Relaxed point defects in NbGe2 (Fddd)

Each is one defect in a periodic cell, named by the atoms that it adds and removes. Nearby atoms may have rearranged, and its site needn't be the most stable one. Unless it was free, the lattice is the bulk crystal's, which may come from another functional.

One interstitial O atom (Ge8Nb4O), relaxed in r2SCAN with the lattice free:
13
Lattice="-4.2867 -0.0303 9.2712 8.5835 -2.5583 -9.2609 17.1765 0.0773 -18.532" pbc="T T T"
Ge 16.57 -0.902 -17.096
Ge 14.252 -0.133 -12.739
Nb 10.636 -1.356 -10.659
Ge 13.419 -1.268 -10.453
O 10.789 -1.988 -8.598
Ge 9.116 -0.94 -8.232
Nb 8.577 -0.086 -5.765
Ge 5.686 -0.025 -5.757
Ge 7.048 -0.055 -3.544
Nb 4.232 -0.116 -3.432
Ge 3.562 -1.551 -1.212
Nb 2.087 -1.43 1.253
Ge -1.555 -0.063 3.592
